Relaxed surfaces of WTaRe2 (Fm-3m)

Miller indices refer to the conventional cell with roughly a = 6.3 Å. A slab's termination, or an adsorbate's site, needn't be the most stable one. Unless it was free, the lattice is the bulk crystal's, which may come from another functional.

A (110) slab (14 Re, 7 Ta and 7 W atoms), relaxed in r2SCAN:
28
Lattice="4.4652 0 0 0 6.3148 0 0 0 28.2956" pbc="T T F"
Ta 0 3.157 7.354
W 0 0 7.495
Re 2.233 1.552 7.596
Re 2.233 4.762 7.596
W 2.233 3.157 9.602
Ta 2.233 0 9.669
Re 0 1.591 9.684
Re 0 4.724 9.684
W 0 0 11.916
Re 2.233 1.579 11.924
Ta 0 3.157 11.908
Re 2.233 4.736 11.924
Ta 2.233 0 14.148
Re 0 1.583 14.148
W 2.233 3.157 14.148
Re 0 4.732 14.148
W 0 0 16.38
Re 2.233 1.579 16.372
Ta 0 3.157 16.387
Re 2.233 4.736 16.372
Ta 2.233 0 18.627
Re 0 1.591 18.612
Re 0 4.724 18.612
W 2.233 3.157 18.693
Re 2.233 1.552 20.7
Re 2.233 4.762 20.7
W 0 0 20.801
Ta 0 3.157 20.941

A (211) slab (16 Re, 8 Ta and 8 W atoms), relaxed in r2SCAN:
32
Lattice="4.4652 0 0 0 10.9375 0 0 0 23.923" pbc="T T F"
Ta 2.233 5.574 7.537
W 2.233 0.065 7.662
Re 2.233 2.795 7.667
Re 2.233 8.255 7.675
Ta 0 1.86 8.631
Re 0 4.674 8.746
W 0 7.335 8.664
Re 0 10.104 8.726
W 2.233 3.618 9.986
Re 2.233 6.352 10.047
Ta 2.233 9.083 10.029
Re 2.233 0.899 10.052
Re 0 2.726 11.277
Ta 0 5.454 11.279
Re 0 8.193 11.295
W 0 10.929 11.277
Ta 2.233 1.838 12.644
Re 2.233 4.565 12.646
W 2.233 7.3 12.646
Re 2.233 10.037 12.628
Re 0 0.94 13.876
W 0 3.674 13.937
Re 0 6.393 13.871
Ta 0 9.146 13.894
Re 2.233 2.618 15.176
Re 2.233 8.125 15.197
Ta 2.233 5.432 15.292
W 2.233 10.895 15.259
Re 0 9.974 16.248
Re 0 4.497 16.256
W 0 7.227 16.261
Ta 0 1.718 16.386

A (100) slab (10 Re, 5 Ta and 5 W atoms), relaxed in r2SCAN:
20
Lattice="4.4652 0 0 0 4.4652 0 0 0 30.6869" pbc="T T F"
Re 0 2.233 7.727
W 0 0 9.01
Ta 2.233 2.233 8.972
Re 2.233 0 10.56
Re 0 2.233 10.665
Ta 0 0 12.181
W 2.233 2.233 12.176
Re 2.233 0 13.743
Re 0 2.233 13.78
W 0 0 15.343
Ta 2.233 2.233 15.343
Re 2.233 0 16.943
Re 0 2.233 16.907
Ta 0 0 18.506
W 2.233 2.233 18.51
Re 0 2.233 20.022
Re 2.233 0 20.126
W 0 0 21.677
Ta 2.233 2.233 21.715
Re 0 2.233 22.96

A (531) slab (40 Re, 20 Ta and 20 W atoms), relaxed in r2SCAN:
80
Lattice="7.734 0 0 2.578 15.2516 0 0 0 25.5739" pbc="T T F"
Ta 2.499 10.06 7.635
Re 3.937 3.407 7.905
Re 5.136 11 7.933
W 7.631 11.802 8.12
W 6.38 4.171 8.167
Re 1.204 5.055 8.422
Ta 3.811 5.903 8.445
Re 2.489 12.598 8.418
Ta 5.091 13.547 8.464
Re 6.411 6.688 8.931
Re 7.718 14.273 8.925
W 9.014 7.583 9.078
W 10.286 15.219 9.131
Re 3.788 8.507 9.336
Re 2.51 0.84 9.44
Ta 5.159 1.696 9.401
Ta 6.465 9.332 9.441
Re 7.702 2.589 9.836
Re 8.994 10.233 9.864
W 2.576 3.475 9.999
W 3.883 11.139 10.091
Re 5.136 4.342 10.387
Re 6.417 11.964 10.414
Ta 7.753 5.223 10.65
Ta 9.019 12.849 10.689
Re 2.616 6.109 10.917
Re 3.873 13.724 10.924
W 5.177 6.977 11.142
W 6.447 14.613 11.13
Re 6.459 0.229 11.452
Re 7.753 7.867 11.451
Ta 1.321 1.1 11.725
Ta 2.613 8.722 11.717
Re 3.915 1.965 11.971
Re 5.19 9.579 11.966
W 6.466 2.813 12.198
W 7.734 10.443 12.267
Re 1.31 3.698 12.506
Re 2.585 11.321 12.54
Ta 3.867 4.567 12.774
Ta 5.156 12.21 12.8
Re 6.438 5.455 13.034
Re 7.713 13.079 13.068
W 1.289 6.334 13.307
W 2.557 13.964 13.376
Re 3.833 7.198 13.608
Re 5.108 14.812 13.603
Ta 5.124 0.426 13.849
Ta 6.41 8.055 13.857
Re 7.72 1.296 14.122
Re 9.004 8.909 14.123
W 2.576 2.164 14.444
W 3.846 9.8 14.432
Re 5.15 3.052 14.65
Re 6.407 10.668 14.656
Ta 7.738 3.927 14.885
Ta 9.004 11.553 14.924
Re 2.606 4.813 15.16
Re 3.887 12.435 15.187
W 5.14 5.637 15.483
W 6.447 13.302 15.575
Re 7.763 6.544 15.71
Re 9.055 14.187 15.738
Re 3.934 0.685 16.133
Ta 2.558 7.445 16.132
Re 5.235 8.27 16.238
Ta 3.864 15.081 16.173
W 6.471 1.558 16.443
W 7.743 9.194 16.496
Re 1.305 2.503 16.649
Re 2.612 10.089 16.643
Ta 3.932 3.23 17.11
Ta 5.212 10.874 17.129
Re 6.534 4.179 17.156
Re 7.819 11.722 17.152
W 2.643 12.606 17.407
W 1.392 4.975 17.454
Re 3.887 5.777 17.641
Re 5.086 13.37 17.669
Ta 6.524 6.717 17.939

A (531) slab (20 Re, 10 Ta and 10 W atoms), relaxed in r2SCAN with the first 16 atoms held:
40
Lattice="7.734 0 0 -1.289 7.6258 0 0 0 25.307" pbc="T T F"
Ta 1.289 6.754 10.652
Re 1.289 1.525 10.919
W 0 3.922 11.186
Re 6.445 6.319 11.453
Ta 6.445 1.089 11.72
Re 5.156 3.486 11.986
W 3.867 5.883 12.253
Re 3.867 0.654 12.52
Ta 2.578 3.05 12.787
Re 1.289 5.447 13.054
W 1.289 0.218 13.321
Re 0 2.615 13.587
Ta 6.445 5.011 13.854
Re 5.156 7.408 14.121
W 5.156 2.179 14.388
Re 3.867 4.575 14.655
Ta 5.157 0.785 7.627
Re 3.789 3.217 7.93
W 2.564 5.546 8.125
Re 2.627 0.348 8.394
Ta 1.271 2.746 8.466
Re 0.094 5.206 8.928
W -1.227 7.6 9.065
Re 6.463 2.31 9.348
Ta 5.206 4.798 9.45
Re 3.896 7.151 9.848
W 3.854 1.958 10.082
Re 2.61 4.329 10.406
Ta 2.561 6.978 14.913
Re 2.556 1.79 15.166
W 1.272 4.164 15.56
Re -0.022 6.589 15.712
Ta -0.047 1.31 16.139
Re 6.388 3.781 16.122
W 5.119 6.128 16.447
Re 5.059 0.912 16.627
Ta 3.869 3.334 17.112
Re 2.596 5.768 17.139
W 2.591 0.525 17.397
Re 1.425 2.796 17.651

A (311) slab (28 Re, 14 Ta and 14 W atoms), relaxed in r2SCAN:
56
Lattice="7.734 0 0 2.578 8.5502 0 0 0 28.2278" pbc="T T F"
W 2.598 8.543 7.679
Re 6.378 5.077 8.143
Re 5.218 0.765 8.151
Ta 2.664 1.563 8.409
Ta 3.898 5.775 8.413
Re 7.815 2.209 8.984
Re 9.152 6.672 8.981
W 5.178 3.119 9.253
W 6.445 7.373 9.26
Re 2.638 3.864 9.835
Re 3.925 8.15 9.815
Ta 7.742 4.661 10.208
Ta 6.431 0.396 10.325
Re 3.845 1.165 10.8
Re 5.133 5.457 10.802
W 1.279 1.947 11.241
W 2.565 6.22 11.232
Re 6.43 2.748 11.746
Re 7.712 6.981 11.75
Ta 3.864 3.502 12.178
Ta 5.167 7.765 12.212
Re 9.016 4.275 12.67
Re 2.59 8.546 12.691
W 5.16 0.78 13.176
W 6.457 5.043 13.161
Re 2.583 1.56 13.644
Re 3.866 5.822 13.647
Ta 7.734 2.332 14.114
Ta 9.023 6.607 14.114
Re 5.151 3.104 14.583
Re 6.446 7.392 14.58
W 2.574 3.883 15.051
W 3.855 8.171 15.067
Re 7.722 4.668 15.536
Re 6.451 0.388 15.558
Ta 5.145 5.449 16.015
Ta 3.87 1.161 16.05
Re 1.304 1.916 16.482
Re 2.6 6.233 16.477
W 6.455 2.717 16.987
W 7.747 6.994 16.996
Re 3.889 3.499 17.428
Re 5.179 7.757 17.425
Ta 1.303 4.268 17.902
Ta 7.726 0.003 18.02
Re 5.096 0.799 18.392
Re 6.387 5.064 18.413
W 2.556 1.545 18.975
W 3.867 5.841 18.967
Re 7.653 2.454 19.244
Re 8.894 6.542 19.247
Ta 5.07 3.101 19.819
Ta 6.414 7.439 19.815
Re 2.516 3.898 20.077
Re 3.934 8.137 20.085
W 7.714 4.671 20.549

A (331) slab (32 Re, 16 Ta and 16 W atoms), relaxed in r2SCAN:
64
Lattice="8.9304 0 0 2.2326 9.7317 0 0 0 26.4896" pbc="T T F"
Ta 4.464 2.991 7.616
Re 2.339 1.457 8.028
Re 6.595 1.464 8.033
W 2.233 9.667 8.324
W 6.702 9.693 8.287
Re 4.45 8.174 8.689
Re 8.948 8.191 8.683
Ta 2.235 6.608 8.812
Ta 6.7 6.64 8.818
Re 4.465 5.057 9.314
Re 8.929 5.097 9.397
W 2.199 3.593 9.54
W 6.732 3.598 9.541
Re 8.931 2.061 9.938
Re 4.466 2.045 10.037
Ta 2.239 0.517 10.351
Ta 6.694 0.512 10.356
Re 2.229 8.685 10.716
Re 6.702 8.685 10.734
W 8.934 7.147 11.02
W 4.465 7.177 11.035
Re 2.256 5.665 11.414
Re 6.677 5.665 11.418
Ta 4.475 4.111 11.78
Ta 8.922 4.106 11.77
Re 2.24 2.581 12.145
Re 6.691 2.582 12.153
W 8.928 1.048 12.495
W 4.467 1.022 12.553
Re 4.467 9.216 12.878
Re 8.927 9.23 12.899
Ta 2.227 7.694 13.241
Ta 6.704 7.672 13.248
Re 4.463 6.15 13.611
Re 8.934 6.136 13.59
W 2.231 4.612 13.937
W 6.7 4.586 13.995
Re 4.458 3.053 14.345
Re 8.938 3.052 14.336
Ta 2.223 1.523 14.71
Ta 6.706 1.528 14.72
Re 2.254 9.701 15.072
Re 6.675 9.701 15.075
W 4.466 8.189 15.455
W 8.927 8.219 15.469
Re 2.228 6.681 15.755
Re 6.701 6.681 15.774
Ta 4.459 5.117 16.138
Ta 8.935 5.122 16.134
Re 2.232 3.589 16.453
Re 6.697 3.573 16.552
W 4.499 2.041 16.95
W 8.897 2.036 16.949
Re 6.699 0.537 17.092
Re 2.232 0.577 17.175
Ta 2.231 8.725 17.671
Ta 6.696 8.757 17.678
Re 4.481 7.192 17.8
Re 8.913 7.174 17.807
W 2.229 5.673 18.203
W 6.697 5.699 18.166
Re 4.358 4.178 18.461
Re 9.033 4.17 18.457
Ta 2.233 2.643 18.874
